Relaxed structures from a DFT study of imidazole adsorbed on 4H-SiC(0001), with one OH on each top Si atom

They can include metastable forms and reference structures, such as a clean host or a free molecule. Learned potentials proposed many of the starting structures, and made any amorphous part.

A slab (C51H28N2O12Si48), relaxed in r2SCAN+rVV10 with the first 36 atoms held:
141
Lattice="10.6518 0 0 -5.3259 9.2248 0 0 0 32" pbc="T T F"
H 0 0 5
H 5.326 0 5
H 2.663 1.538 5
H 7.989 1.538 5
H 0 3.075 5
H 5.326 3.075 5
H -2.663 4.613 5
H 2.663 4.613 5
H 0 6.15 5
H 5.326 6.15 5
H -2.663 7.688 5
H 2.663 7.688 5
C 0 0 6.098
C 5.326 0 6.098
C 2.663 1.537 6.098
C 7.989 1.537 6.098
C 0 3.075 6.098
C 5.326 3.075 6.098
C -2.663 4.612 6.098
C 2.663 4.612 6.098
C 0 6.15 6.098
C 5.326 6.15 6.098
C -2.663 7.687 6.098
C 2.663 7.687 6.098
Si 3.551 0 6.729
Si 8.877 0 6.729
Si 0.888 1.537 6.729
Si 6.213 1.537 6.729
Si -1.775 3.075 6.729
Si 3.551 3.075 6.729
Si 0.888 4.612 6.729
Si 6.213 4.612 6.729
Si -1.775 6.15 6.729
Si 3.551 6.15 6.729
Si -4.438 7.687 6.729
Si 0.888 7.687 6.729
C 3.551 0.001 8.617
C 8.877 0.001 8.616
C 0.887 1.538 8.617
C 6.213 1.535 8.617
C -1.775 3.076 8.618
C 3.551 3.076 8.615
C 0.888 4.611 8.617
C 6.215 4.611 8.617
C -1.775 6.151 8.617
C 3.551 6.151 8.616
C -4.437 7.686 8.617
C 0.887 7.685 8.617
Si 2.663 1.54 9.245
Si 7.989 1.538 9.245
Si -0.001 3.075 9.248
Si 5.326 3.073 9.244
Si -2.661 4.614 9.248
Si 2.663 4.613 9.245
Si 0 6.148 9.248
Si 5.327 6.148 9.245
Si -2.662 7.689 9.247
Si 2.663 7.689 9.245
Si -5.325 9.223 9.245
Si 0 9.222 9.247
C 2.663 1.542 11.129
C 7.989 1.54 11.127
C -0.001 3.073 11.134
C 5.326 3.07 11.126
C -2.661 4.617 11.133
C 2.664 4.616 11.127
C 0 6.145 11.132
C 5.327 6.145 11.127
C -2.662 7.691 11.131
C 2.663 7.692 11.127
C 0 9.219 11.131
C 5.327 9.221 11.127
Si 1.776 0.007 11.762
Si 7.101 0.005 11.764
Si 4.438 1.531 11.762
Si 9.764 1.531 11.762
Si 1.775 3.082 11.764
Si 7.101 3.079 11.759
Si -0.886 4.61 11.778
Si 4.439 4.606 11.761
Si -3.551 6.156 11.765
Si 1.777 6.155 11.762
Si -0.886 7.679 11.77
Si 4.439 7.681 11.759
C 7.105 3.086 13.644
C 1.784 6.165 13.645
C 4.445 7.672 13.649
C 1.78 0.018 13.653
C 7.105 0.016 13.659
C 4.443 1.522 13.653
C 9.77 1.521 13.654
C 1.781 3.093 13.657
C -0.882 4.603 13.68
C 4.446 4.595 13.653
C -3.547 6.167 13.656
C -0.882 7.67 13.665
Si 2.675 1.558 14.26
Si 8 1.557 14.26
Si 0.012 3.057 14.266
Si 5.34 3.056 14.259
Si -2.662 4.627 14.271
Si 2.677 4.636 14.26
Si 0.022 6.139 14.297
Si 5.336 6.132 14.261
Si -2.652 7.707 14.261
Si 2.677 7.703 14.258
Si -5.314 9.205 14.259
Si 0.01 9.208 14.269
O 2.77 1.638 15.913
O 8.096 1.651 15.914
O 0.1 2.938 15.918
O 5.427 2.977 15.911
O -2.639 4.646 15.909
O 2.757 4.725 15.912
O 0.266 6.127 15.914
O 5.415 6.062 15.913
O -2.565 7.798 15.911
O 2.803 7.789 15.907
O -5.225 9.116 15.912
O 0.096 9.154 15.921
H 1.97 2.026 16.303
H 7.311 2.081 16.291
H -0.716 2.547 16.273
H 4.636 2.571 16.299
H 7.247 5.079 16.314
H 1.979 5.191 16.267
H 4.615 5.674 16.301
H 1.982 8.089 16.326
H -3.377 8.171 16.292
H 4.633 8.705 16.292
H -0.709 8.791 16.323
H -0.411 6.114 16.641
H -0.137 3.962 18.208
N -1.182 5.818 18.205
C -1.001 4.545 18.48
H -2.849 7.116 18.557
C -2.437 6.128 18.667
N -2.084 4.022 19.1
C 7.633 5.024 19.224
H 8.449 3.062 19.374
H 6.674 4.859 19.681

A slab (C51H28N2O12Si48), relaxed in r2SCAN+rVV10 with the first 36 atoms held:
141
Lattice="10.6518 0 0 -5.3259 9.2248 0 0 0 32" pbc="T T F"
H 0 0 5
H 5.326 0 5
H 2.663 1.538 5
H 7.989 1.538 5
H 0 3.075 5
H 5.326 3.075 5
H -2.663 4.613 5
H 2.663 4.613 5
H 0 6.15 5
H 5.326 6.15 5
H -2.663 7.688 5
H 2.663 7.688 5
C 0 0 6.098
C 5.326 0 6.098
C 2.663 1.537 6.098
C 7.989 1.537 6.098
C 0 3.075 6.098
C 5.326 3.075 6.098
C -2.663 4.612 6.098
C 2.663 4.612 6.098
C 0 6.15 6.098
C 5.326 6.15 6.098
C -2.663 7.687 6.098
C 2.663 7.687 6.098
Si 3.551 0 6.729
Si 8.877 0 6.729
Si 0.888 1.537 6.729
Si 6.213 1.537 6.729
Si -1.775 3.075 6.729
Si 3.551 3.075 6.729
Si 0.888 4.612 6.729
Si 6.213 4.612 6.729
Si -1.775 6.15 6.729
Si 3.551 6.15 6.729
Si -4.438 7.687 6.729
Si 0.888 7.687 6.729
C 3.55 0.001 8.617
C 8.877 0.001 8.616
C 0.887 1.537 8.617
C 6.214 1.536 8.616
C -1.775 3.076 8.618
C 3.551 3.075 8.616
C 0.888 4.611 8.617
C 6.214 4.611 8.617
C -1.775 6.151 8.617
C 3.551 6.151 8.617
C -4.438 7.686 8.616
C 0.887 7.685 8.617
Si 2.663 1.539 9.246
Si 7.989 1.538 9.246
Si 0 3.074 9.248
Si 5.326 3.073 9.246
Si -2.662 4.614 9.248
Si 2.664 4.613 9.245
Si 0 6.147 9.247
Si 5.326 6.148 9.246
Si -2.663 7.689 9.245
Si 2.663 7.689 9.245
Si -5.326 9.223 9.245
Si 0 9.223 9.246
C 2.662 1.542 11.129
C 7.989 1.54 11.129
C -0.001 3.072 11.133
C 5.327 3.07 11.128
C -2.662 4.616 11.132
C 2.664 4.615 11.126
C 0 6.145 11.132
C 5.326 6.145 11.128
C -2.664 7.691 11.128
C 2.664 7.692 11.127
C 0 9.221 11.128
C 5.326 9.221 11.127
Si 1.775 0.006 11.763
Si 7.101 0.004 11.765
Si 4.438 1.532 11.763
Si 9.764 1.531 11.763
Si 1.775 3.082 11.766
Si 7.101 3.079 11.764
Si -0.888 4.607 11.774
Si 4.439 4.606 11.763
Si -3.55 6.155 11.764
Si 1.779 6.154 11.759
Si -0.888 7.683 11.762
Si 4.439 7.681 11.761
C 1.786 6.163 13.644
C 1.78 0.017 13.655
C 7.105 0.013 13.659
C 4.443 1.523 13.652
C 9.769 1.52 13.652
C 1.779 3.093 13.66
C 7.107 3.088 13.653
C -0.882 4.601 13.677
C 4.443 4.595 13.655
C -3.545 6.165 13.655
C -0.885 7.676 13.651
C 4.444 7.671 13.651
Si 2.676 1.557 14.262
Si 8.001 1.553 14.262
Si 0.011 3.053 14.269
Si 5.338 3.056 14.264
Si -2.658 4.628 14.275
Si 2.675 4.634 14.269
Si 0.02 6.146 14.257
Si 5.337 6.131 14.261
Si -2.651 7.706 14.259
Si 2.677 7.701 14.263
Si 0.01 9.21 14.268
Si 5.337 9.204 14.262
O 2.777 1.627 15.913
O 8.118 1.628 15.911
O 0.083 2.93 15.921
O 5.442 2.982 15.912
O -2.635 4.693 15.928
O 2.785 4.702 15.916
O 0.222 6.147 15.887
O 5.446 6.057 15.912
O -2.543 7.777 15.91
O 2.822 7.753 15.907
O -5.222 9.129 15.912
O 0.107 9.161 15.915
H 7.306 1.95 16.333
H 1.976 1.993 16.317
H -0.668 2.416 16.262
H 4.639 2.631 16.327
H 7.188 5.066 16.273
H 4.641 5.715 16.331
H -3.344 8.134 16.323
H 4.64 8.73 16.313
H -0.705 8.849 16.343
H 2.035 5.132 16.359
H 2.004 7.959 16.381
H -0.556 6.144 16.461
H -1.42 4.237 17.788
N -0.841 4.852 18.342
H 1.017 3.797 18.361
C 0.485 4.706 18.593
H -2.194 6.499 18.611
C -1.188 6.13 18.713
N 1.005 5.794 19.116
C -0.033 6.689 19.195
H 0.106 7.677 19.605

A slab (C51H28N2O12Si48), relaxed in r2SCAN+rVV10 with the first 36 atoms held:
141
Lattice="10.6518 0 0 -5.3259 9.2248 0 0 0 32" pbc="T T F"
H 0 0 5
H 5.326 0 5
H 2.663 1.538 5
H 7.989 1.538 5
H 0 3.075 5
H 5.326 3.075 5
H -2.663 4.613 5
H 2.663 4.613 5
H 0 6.15 5
H 5.326 6.15 5
H -2.663 7.688 5
H 2.663 7.688 5
C 0 0 6.098
C 5.326 0 6.098
C 2.663 1.537 6.098
C 7.989 1.537 6.098
C 0 3.075 6.098
C 5.326 3.075 6.098
C -2.663 4.612 6.098
C 2.663 4.612 6.098
C 0 6.15 6.098
C 5.326 6.15 6.098
C -2.663 7.687 6.098
C 2.663 7.687 6.098
Si 3.551 0 6.729
Si 8.877 0 6.729
Si 0.888 1.537 6.729
Si 6.213 1.537 6.729
Si -1.775 3.075 6.729
Si 3.551 3.075 6.729
Si 0.888 4.612 6.729
Si 6.213 4.612 6.729
Si -1.775 6.15 6.729
Si 3.551 6.15 6.729
Si -4.438 7.687 6.729
Si 0.888 7.687 6.729
C 3.55 0 8.617
C 8.877 0.002 8.617
C 0.888 1.537 8.616
C 6.214 1.536 8.617
C -1.775 3.077 8.617
C 3.552 3.076 8.617
C 0.888 4.611 8.616
C 6.214 4.611 8.617
C -1.775 6.151 8.617
C 3.552 6.151 8.617
C -4.438 7.686 8.617
C 0.888 7.686 8.615
Si 0.001 0 9.245
Si 2.663 1.539 9.245
Si 7.989 1.54 9.247
Si 0 3.073 9.245
Si 5.327 3.074 9.247
Si -2.663 4.614 9.248
Si 2.664 4.614 9.245
Si 0.001 6.149 9.245
Si 5.328 6.148 9.248
Si -2.663 7.687 9.248
Si 2.663 7.689 9.244
Si 0 9.223 9.245
C 2.664 1.541 11.127
C 7.989 1.544 11.131
C 0 3.07 11.127
C 5.327 3.071 11.131
C -2.663 4.617 11.132
C 2.664 4.617 11.127
C 0.001 6.147 11.126
C 5.328 6.146 11.133
C -2.664 7.689 11.134
C 2.663 7.693 11.126
C -5.325 9.223 11.127
C 0 9.22 11.128
Si 1.775 0.006 11.762
Si 7.101 0.007 11.762
Si 4.439 1.531 11.762
Si 9.764 1.532 11.764
Si 1.776 3.081 11.759
Si 7.103 3.084 11.77
Si -0.886 4.607 11.762
Si 4.438 4.606 11.765
Si -3.549 6.152 11.777
Si 1.776 6.157 11.761
Si -0.887 7.68 11.764
Si 4.438 7.684 11.759
C 1.782 3.09 13.649
C -0.879 4.597 13.645
C 4.442 7.676 13.643
C 1.781 0.017 13.654
C 7.106 0.016 13.653
C 4.444 1.519 13.654
C 9.769 1.522 13.659
C 7.107 3.092 13.666
C 4.442 4.595 13.656
C -3.545 6.16 13.679
C 1.783 6.167 13.653
C -0.881 7.669 13.657
Si 2.675 1.557 14.259
Si 7.999 1.554 14.269
Si 0.014 3.059 14.258
Si 5.337 3.056 14.261
Si -2.641 4.624 14.297
Si 2.673 4.63 14.261
Si 0.014 6.127 14.26
Si 5.327 6.136 14.269
Si -2.65 7.705 14.265
Si 2.677 7.707 14.258
Si -5.314 9.205 14.26
Si 0.013 9.204 14.26
O 2.764 1.646 15.912
O 8.086 1.61 15.92
O 0.14 2.972 15.907
O 5.423 2.966 15.912
O -2.396 4.636 15.914
O 2.753 4.701 15.913
O 0.095 6.038 15.912
O 5.354 6.119 15.907
O -2.56 7.823 15.917
O 2.765 7.786 15.911
O -5.219 9.111 15.914
O 0.107 9.123 15.913
H 7.283 1.975 16.323
H 1.969 2.056 16.292
H 4.613 2.591 16.293
H -0.681 2.67 16.326
H 1.952 5.089 16.301
H -0.684 5.572 16.267
H 4.587 5.689 16.315
H -3.378 8.207 16.275
H 1.973 8.192 16.299
H -0.692 8.735 16.302
H 4.649 8.679 16.291
H 7.577 4.663 16.638
N 6.813 4.978 18.209
H -2.755 6.812 18.232
H 5.115 3.713 18.542
C 7.018 6.245 18.494
C 5.549 4.691 18.663
N 5.943 6.786 19.113
C 4.988 5.803 19.225
H 5.843 7.745 19.396
H 4.029 5.985 19.679

A slab (C51H28N2O12Si48), relaxed in r2SCAN+rVV10 with the first 36 atoms held:
141
Lattice="10.6518 0 0 -5.3259 9.2248 0 0 0 32" pbc="T T F"
H 0 0 5
H 5.326 0 5
H 2.663 1.538 5
H 7.989 1.538 5
H 0 3.075 5
H 5.326 3.075 5
H -2.663 4.613 5
H 2.663 4.613 5
H 0 6.15 5
H 5.326 6.15 5
H -2.663 7.688 5
H 2.663 7.688 5
C 0 0 6.098
C 5.326 0 6.098
C 2.663 1.537 6.098
C 7.989 1.537 6.098
C 0 3.075 6.098
C 5.326 3.075 6.098
C -2.663 4.612 6.098
C 2.663 4.612 6.098
C 0 6.15 6.098
C 5.326 6.15 6.098
C -2.663 7.687 6.098
C 2.663 7.687 6.098
Si 3.551 0 6.729
Si 8.877 0 6.729
Si 0.888 1.537 6.729
Si 6.213 1.537 6.729
Si -1.775 3.075 6.729
Si 3.551 3.075 6.729
Si 0.888 4.612 6.729
Si 6.213 4.612 6.729
Si -1.775 6.15 6.729
Si 3.551 6.15 6.729
Si -4.438 7.687 6.729
Si 0.888 7.687 6.729
C 3.551 0.001 8.617
C 8.877 0.001 8.617
C 0.888 1.536 8.617
C 6.213 1.536 8.617
C -1.775 3.076 8.617
C 3.551 3.076 8.617
C 0.888 4.612 8.617
C 6.214 4.612 8.617
C -1.775 6.151 8.617
C 3.551 6.151 8.617
C -4.438 7.686 8.617
C 0.888 7.686 8.617
Si 2.663 1.54 9.245
Si 7.989 1.539 9.245
Si 0.001 3.074 9.245
Si 5.326 3.074 9.246
Si -2.663 4.614 9.246
Si 2.663 4.614 9.247
Si 0.001 6.148 9.246
Si 5.326 6.149 9.247
Si -2.662 7.688 9.245
Si 2.664 7.689 9.247
Si 0 9.223 9.246
Si 5.326 9.223 9.246
C 2.664 1.543 11.128
C 7.989 1.542 11.128
C 0.001 3.072 11.128
C 5.326 3.071 11.129
C -2.663 4.617 11.13
C 2.663 4.617 11.13
C 0.001 6.146 11.129
C 5.326 6.146 11.131
C -2.662 7.691 11.127
C 2.664 7.692 11.131
C 0 9.22 11.13
C 5.326 9.22 11.129
Si 1.778 0.006 11.759
Si 7.102 0.006 11.765
Si 4.439 1.532 11.763
Si 9.764 1.533 11.76
Si 1.775 3.081 11.766
Si 7.101 3.081 11.764
Si -0.887 4.607 11.764
Si 4.439 4.607 11.765
Si -3.55 6.157 11.765
Si 1.776 6.156 11.765
Si -0.887 7.681 11.764
Si 4.438 7.682 11.769
C 1.784 0.015 13.645
C 9.769 1.525 13.648
C 7.107 0.016 13.656
C 4.444 1.522 13.654
C 1.78 3.091 13.66
C 7.106 3.091 13.657
C -0.882 4.597 13.655
C 4.445 4.597 13.656
C -3.544 6.167 13.658
C 1.781 6.166 13.656
C -0.882 7.671 13.658
C 4.444 7.673 13.666
Si 2.675 1.554 14.263
Si 8.003 1.555 14.26
Si 0.011 3.057 14.269
Si 5.338 3.055 14.265
Si -2.65 4.63 14.261
Si 2.676 4.632 14.265
Si 0.013 6.131 14.265
Si 5.34 6.132 14.269
Si -2.652 7.709 14.265
Si 2.673 7.707 14.276
Si -5.311 9.215 14.255
Si 0.012 9.207 14.263
O 2.798 1.613 15.912
O 8.14 1.614 15.906
O 0.101 2.995 15.918
O 5.433 2.978 15.914
O -2.558 4.705 15.913
O 2.787 4.715 15.915
O 5.431 6.029 15.922
O 0.105 6.051 15.915
O -2.575 7.796 15.918
O 2.75 7.767 15.921
O 0.112 9.133 15.913
O -5.133 9.2 15.888
H -0.694 2.621 16.331
H 4.633 2.605 16.316
H 7.264 5.024 16.3
H 1.987 5.079 16.324
H -0.681 5.646 16.313
H 4.618 5.647 16.294
H 1.96 8.157 16.326
H -3.346 8.258 16.292
H -0.692 8.768 16.316
H 1.972 1.863 16.355
H 7.343 1.917 16.365
H 4.729 9.118 16.442
H -3.898 6.977 18.428
H 4.243 7.326 18.425
N -4.345 7.855 18.635
C 4.971 8.098 18.618
N 10.035 0.145 18.827
C -3.711 9.052 18.866
H -2.638 9.13 18.922
C 0.609 0.747 18.985
H 0.696 1.805 19.177
